Relaxed surfaces of Ir2MgSb2Sc2 (P-4m2)

Miller indices refer to the conventional cell with roughly a = 4.5 Å, c = 6.4 Å. A slab's termination, or an adsorbate's site, needn't be the most stable one. Unless it was free, the lattice is the bulk crystal's, which may come from another functional.

A (001) slab (4 Ir, 2 Mg, 4 Sb and 4 Sc atoms), relaxed in r2SCAN with the first 7 atoms held:
14
Lattice="4.4761 0 0 0 4.4761 0 0 0 26.4543" pbc="T T F"
Sc 0 2.238 10.532
Sb 2.238 0 10.598
Ir 0 0 12.351
Mg 2.238 2.238 12.351
Sb 0 2.238 14.103
Sc 2.238 0 14.169
Ir 2.238 2.238 15.678
Sb 0 2.238 7.419
Sc 2.238 0 7.522
Ir 2.238 2.238 9.079
Sc 0 2.238 17.225
Sb 2.238 0 17.27
Ir 0 0 18.725
Mg 2.238 2.238 19.476

A (113) slab (24 Ir, 12 Mg, 24 Sb and 24 Sc atoms), relaxed in r2SCAN:
84
Lattice="6.3301 0 0 0 23.1886 0 0 0 25.7978" pbc="T T F"
Mg 4.375 21.546 7.313
Mg 1.108 21.097 7.675
Sb 4.576 2.381 7.839
Ir 6.136 0.238 7.892
Sb 1.452 13.955 7.94
Sc 1.386 2.338 8.146
Mg 3.667 9.336 8.181
Sc 4.515 13.988 8.231
Ir 6.234 4.618 8.607
Sb 4.609 6.792 8.638
Sb 1.447 18.423 8.646
Ir 3.123 16.294 8.699
Sc 1.561 6.848 8.822
Sc 4.798 18.459 8.816
Ir 3.136 20.548 9.396
Ir 6.229 8.85 9.528
Sc 1.523 11.333 9.754
Sb 4.719 11.3 9.811
Sb 1.562 22.911 9.857
Sc 4.708 22.977 9.912
Ir 6.209 13.532 10.221
Ir 3.023 1.954 10.258
Sc 4.698 4.033 10.445
Sc 1.534 15.646 10.483
Sb 1.532 4.177 10.599
Sb 4.72 15.758 10.672
Mg 6.146 6.448 11.048
Mg 3.029 18.078 11.002
Ir 6.252 17.96 11.135
Ir 3.09 6.341 11.16
Sb 4.781 20.332 11.548
Sb 1.608 8.719 11.559
Sc 4.647 8.796 11.613
Sc 1.459 20.393 11.562
Ir 3.089 10.947 12.038
Ir 6.285 22.564 12.142
Sb 1.513 13.066 12.345
Sc 1.502 1.531 12.381
Sb 4.685 1.525 12.406
Sc 4.667 13.081 12.361
Mg 3.209 3.866 12.855
Ir 6.237 3.855 12.882
Mg 0.044 15.364 12.943
Ir 3.072 15.376 12.916
Sc 1.502 6.15 13.437
Sb 1.52 17.706 13.391
Sc 4.667 17.699 13.417
Sb 4.678 6.164 13.452
Ir 3.12 19.856 13.656
Ir 6.254 8.283 13.76
Sc 1.482 10.434 14.185
Sb 4.773 10.512 14.239
Sc 4.625 22.026 14.236
Sb 1.616 22.088 14.25
Ir 6.255 12.889 14.638
Ir 3.087 1.27 14.663
Mg 6.194 1.153 14.796
Mg 2.981 12.783 14.75
Sb 1.555 3.472 15.126
Sb 4.697 15.054 15.199
Sc 4.699 3.584 15.314
Sc 1.533 15.197 15.353
Ir 6.188 17.276 15.54
Ir 3.044 5.699 15.577
Sc 1.543 19.442 15.886
Sb 4.727 19.509 15.941
Sb 1.554 7.931 15.987
Sc 4.688 7.897 16.044
Ir 3.064 10.381 16.27
Ir 6.301 21.871 16.402
Sc 1.633 0.771 16.982
Sc 4.726 12.383 16.976
Ir 6.288 2.937 17.099
Sb 4.612 0.808 17.152
Sb 1.444 12.438 17.16
Ir 3.069 14.612 17.191
Sc 1.35 5.243 17.567
Mg 0.502 9.895 17.617
Sc 4.551 16.893 17.652
Sb 4.617 5.276 17.858
Ir 2.971 18.992 17.906
Sb 1.411 16.849 17.959
Mg 4.273 21.323 18.122
Mg 1.209 20.873 18.485
